Relaxed point defects in MgAl6Si4C9 (P21/c)

Each is one defect in a periodic cell, named by the atoms that it adds and removes. Nearby atoms may have rearranged, and its site needn't be the most stable one. Unless it was free, the lattice is the bulk crystal's, which may come from another functional.

Mg in place of one Al atom (Al95C144Mg17Si64, charge -1), loosely relaxed in r2SCAN:
320
Lattice="0.8459 6.4865 -11.104 0.8459 -6.4865 -11.104 -24.3228 0 0.0163" pbc="T T T"
Mg 1.55 0.792 -20.823
Al -7.169 -0.735 -20.496
C -5.028 -0.743 -20.31
Si -3.104 -0.878 -20.229
C 0.079 -0.884 -20.036
Al -9.723 0.867 -19.8
Al -20.628 -0.737 -19.692
C -7.812 0.897 -19.603
C -18.546 -0.751 -19.517
Si -16.622 -0.879 -19.43
Si -4.741 0.878 -19.411
C -2.82 0.744 -19.334
C -13.534 -0.893 -19.241
Al -0.733 0.735 -19.155
Al -11.626 -0.833 -19.015
C -21.442 0.883 -18.809
Si -18.26 0.872 -18.616
C -16.356 0.732 -18.526
Al -14.218 0.74 -18.359
Mg -22.908 -0.793 -18.023
C -10.772 0.744 -17.988
Si -7.361 0.902 -17.802
Al -7.373 -2.51 -17.718
C -5.444 0.936 -17.701
C -5.236 -2.501 -17.537
Si -3.315 -2.366 -17.453
Al -2.688 0.734 -17.366
C -0.132 -2.359 -17.26
C -0.419 0.719 -17.168
Al -9.926 2.396 -17.055
Al -9.766 -0.776 -17.013
Si -20.891 0.904 -16.995
Al -20.837 -2.509 -16.914
C -7.803 -0.724 -16.929
C -18.982 0.951 -16.914
C -8.021 2.347 -16.826
C -18.746 -2.5 -16.736
Si -16.822 -2.366 -16.657
Al -5.586 -0.748 -16.718
Al -16.204 0.744 -16.573
Si -4.954 2.368 -16.638
C -3.032 2.499 -16.557
C -13.746 -2.349 -16.465
C -2.806 -0.952 -16.378
C -13.95 0.716 -16.362
Al -0.944 2.508 -16.378
Al -11.842 -2.397 -16.257
Si -0.893 -0.904 -16.299
Al -11.976 0.762 -16.295
C -21.364 -0.721 -16.125
C -21.653 2.359 -16.032
Al -19.094 -0.734 -15.926
Si -18.468 2.364 -15.839
C -16.543 2.501 -15.76
C -16.327 -0.939 -15.589
Al -14.397 2.505 -15.581
Si -14.409 -0.902 -15.491
C -11.048 -4.052 -15.253
C -10.931 -0.816 -15.254
Mg 1.127 0.792 -15.271
C -11.055 2.437 -15.253
Mg -23.117 -2.448 -15.247
Mg -23.118 4.036 -15.247
Si -7.57 -4.146 -15.026
Si -7.576 2.34 -15.027
C -5.654 -4.182 -14.927
Al -7.583 -0.736 -14.94
C -5.658 2.305 -14.927
C -5.448 -0.744 -14.758
Si -3.527 -0.878 -14.677
Al -2.893 -3.977 -14.591
Al -2.896 2.509 -14.592
C -0.345 -0.884 -14.484
C -0.628 -3.962 -14.391
C -0.629 2.523 -14.391
Al -10.143 0.847 -14.264
Si -21.1 -4.148 -14.22
Al -9.996 -2.467 -14.243
C -8.031 -2.525 -14.161
Si -21.099 2.338 -14.22
Al -10.001 4.016 -14.248
C -8.036 3.963 -14.159
C -19.185 -4.195 -14.139
Al -21.047 -0.736 -14.138
C -8.239 0.896 -14.051
C -19.186 2.29 -14.138
C -18.957 -0.746 -13.96
Al -5.787 -2.498 -13.943
Si -17.033 -0.88 -13.88
Si -5.165 0.877 -13.86
Al -5.791 3.987 -13.942
Al -16.407 -3.99 -13.798
C -3.243 0.745 -13.781
Al -16.407 2.496 -13.8
C -13.959 -0.897 -13.689
C -14.162 -3.963 -13.582
C -3.017 -2.292 -13.602
Al -1.155 0.735 -13.603
C -14.167 2.523 -13.585
C -3.017 4.194 -13.602
Al -12.195 -4.015 -13.495
Si -1.104 -2.339 -13.521
Al -12.056 -0.852 -13.483
Al -12.204 2.472 -13.503
Si -1.103 4.147 -13.522
C -21.576 -2.524 -13.351
C -21.574 3.962 -13.35
C -21.86 0.883 -13.258
Al -19.307 -2.51 -13.151
Al -19.303 3.976 -13.152
Si -18.673 0.877 -13.063
C -16.749 0.742 -12.981
C -16.541 -2.308 -12.813
Al -14.611 0.734 -12.798
C -16.54 4.179 -12.814
Si -14.622 -2.342 -12.711
Si -14.624 4.145 -12.715
Mg 0.916 -4.036 -12.495
C -11.141 -2.433 -12.495
Mg -23.331 -0.793 -12.47
C -11.267 0.807 -12.478
Mg 0.917 2.45 -12.495
C -11.148 4.052 -12.487
Si -7.778 -5.583 -12.254
C -5.862 -5.553 -12.15
Al -7.793 -2.505 -12.172
Si -7.79 0.904 -12.25
C -5.873 0.937 -12.151
Al -7.804 3.98 -12.167
C -5.66 -2.498 -11.984
C -5.664 3.986 -11.983
Si -3.738 -2.364 -11.901
Si -3.74 4.121 -11.902
Al -3.11 -5.752 -11.815
Al -3.107 0.734 -11.814
C -0.556 -2.36 -11.707
C -0.556 4.126 -11.708
C -0.842 -5.768 -11.615
C -0.842 0.72 -11.615
Al -10.326 -4.089 -11.493
Al -10.213 -0.777 -11.466
Al -10.36 2.397 -11.484
Al -10.212 5.722 -11.464
Si -21.316 -5.584 -11.444
C -19.407 -5.539 -11.367
Al -21.262 -2.509 -11.363
C -8.248 -0.719 -11.383
Si -21.312 0.903 -11.443
C -19.398 0.951 -11.364
Al -21.259 3.977 -11.363
C -8.246 5.77 -11.384
C -8.426 -4.137 -11.284
C -8.456 2.348 -11.275
C -19.18 -2.496 -11.185
Al -6.003 -0.745 -11.165
C -19.17 3.986 -11.185
Al -6.003 5.74 -11.165
Si -5.377 -4.12 -11.084
Si -17.256 -2.373 -11.104
Si -5.38 2.366 -11.085
Si -17.247 4.119 -11.104
Al -16.625 -5.744 -11.022
C -3.455 -3.987 -11.006
Al -16.618 0.741 -11.02
C -3.458 2.499 -11.005
C -14.17 -2.354 -10.911
C -14.175 4.138 -10.914
C -14.374 -5.765 -10.805
Al -1.368 -3.979 -10.826
C -3.23 -0.95 -10.826
C -14.379 0.714 -10.805
Al -1.367 2.508 -10.826
C -3.23 5.535 -10.826
Al -12.401 -5.681 -10.709
Al -12.261 -2.422 -10.697
Si -1.316 -0.904 -10.745
Al -12.416 0.763 -10.719
Al -12.272 4.096 -10.701
Si -1.317 5.582 -10.746
C -21.792 -0.719 -10.575
C -21.793 5.765 -10.576
C -22.077 -4.128 -10.482
C -22.072 2.359 -10.482
Al -19.523 -0.733 -10.376
Al -19.522 5.75 -10.378
Si -18.894 -4.124 -10.292
Si -18.885 2.364 -10.288
C -16.989 -3.995 -10.216
C -16.961 2.497 -10.205
Al -14.854 -3.978 -10.014
C -16.755 -0.943 -10.036
Al -14.822 2.506 -10.022
C -16.754 5.547 -10.035
Si -14.835 -0.911 -9.934
Si -14.834 5.587 -9.937
C -11.404 -4.052 -9.763
Mg -23.542 -2.451 -9.693
C -11.361 -0.807 -9.713
Mg 0.706 0.79 -9.72
C -11.479 2.435 -9.701
Mg -23.542 4.037 -9.695
C -11.356 5.678 -9.71
Si -7.995 -4.147 -9.478
Si -8.002 2.34 -9.475
C -6.078 -4.18 -9.373
Al -8.016 -0.736 -9.391
C -6.085 2.306 -9.375
C -5.874 -0.744 -9.207
Si -3.95 -0.879 -9.124
Al -3.322 -3.976 -9.038
Al -3.319 2.509 -9.038
C -0.766 -0.885 -8.932
C -1.053 -3.963 -8.839
C -1.054 2.524 -8.839
Si -21.523 -4.148 -8.667
Al -10.427 -2.492 -8.685
Al -10.568 0.843 -8.706
Si -21.522 2.338 -8.667
Al -10.424 4.019 -8.69
C -19.617 -4.202 -8.591
C -8.454 -2.525 -8.608
Al -21.471 -0.738 -8.586
C -19.608 2.292 -8.588
C -8.459 3.962 -8.606
C -8.663 0.897 -8.496
Al -6.221 -2.497 -8.389
C -19.391 -0.741 -8.41
Al -6.215 3.989 -8.392
Si -17.47 -0.873 -8.328
Si -5.587 0.878 -8.309
Al -16.831 -3.991 -8.243
C -3.666 0.745 -8.23
Al -16.826 2.498 -8.245
C -14.382 -0.907 -8.134
Al -1.577 0.734 -8.051
C -3.441 4.194 -8.05
C -14.767 -3.968 -8.045
C -3.439 -2.292 -8.049
Si -1.527 -2.339 -7.97
C -14.586 2.523 -8.031
Si -1.527 4.148 -7.97
Mg -12.702 -4.004 -7.942
Al -12.473 -0.862 -7.91
Al -12.622 2.471 -7.939
C -22.002 -2.525 -7.798
C -22.001 3.961 -7.797
C -22.283 0.883 -7.706
Al -19.712 -2.514 -7.6
Al -19.731 3.975 -7.599
Si -19.099 0.879 -7.512
C -17.174 0.748 -7.431
C -17.006 -2.292 -7.258
C -16.962 4.179 -7.262
Si -15.084 -2.355 -7.172
Al -15.032 0.73 -7.247
Si -15.044 4.148 -7.163
Mg 0.493 -4.036 -6.943
C -11.489 -2.368 -6.891
Mg -23.751 -0.796 -6.919
C -11.687 0.816 -6.925
Mg 0.495 2.451 -6.944
C -11.567 4.041 -6.934
Si -8.203 0.906 -6.696
Al -8.228 -2.505 -6.615
C -6.288 0.939 -6.6
C -6.084 -2.498 -6.431
Si -4.163 -2.365 -6.35
Al -3.531 0.733 -6.263
C -0.979 -2.36 -6.156
C -1.263 0.718 -6.064
Al -10.609 -0.77 -5.911
Si -21.734 0.904 -5.891
Al -10.774 2.396 -5.936
Al -21.682 -2.51 -5.812
C -8.647 -0.711 -5.823
C -19.82 0.95 -5.811
C -8.871 2.348 -5.721
C -19.602 -2.5 -5.628
Al -6.433 -0.744 -5.614
Si -17.682 -2.36 -5.55
Al -17.041 0.744 -5.471
Si -5.795 2.367 -5.533
C -3.875 2.499 -5.453
C -14.593 -2.351 -5.371
C -3.651 -0.952 -5.274
C -14.797 0.715 -5.254
Al -1.787 2.507 -5.275
Al -12.68 -2.388 -5.175
Si -1.739 -0.905 -5.194
Al -12.83 0.769 -5.169
C -22.209 -0.719 -5.022
C -22.495 2.359 -4.93
Al -19.943 -0.735 -4.821
Si -19.308 2.364 -4.736
C -17.383 2.498 -4.654
C -17.174 -0.936 -4.483
Al -15.243 2.505 -4.47
Si -15.256 -0.909 -4.388
C -11.779 -0.803 -4.153
Mg 0.284 0.791 -4.167
Al -8.428 -0.734 -3.835
C -6.293 -0.746 -3.654
Si -4.372 -0.879 -3.574
C -1.189 -0.885 -3.38
Al -10.986 0.844 -3.154
Al -21.892 -0.736 -3.034
C -19.802 -0.745 -2.855
C -9.082 0.897 -2.948
Si -17.879 -0.877 -2.775
Si -6.007 0.875 -2.757
C -4.086 0.745 -2.678
C -14.805 -0.898 -2.586
Al -2 0.735 -2.498
Al -12.902 -0.841 -2.377
C -22.708 0.883 -2.156
Si -19.521 0.878 -1.959
C -17.596 0.743 -1.876
Al -15.453 0.735 -1.691
Mg -24.177 -0.794 -1.367
C -12.106 0.808 -1.38
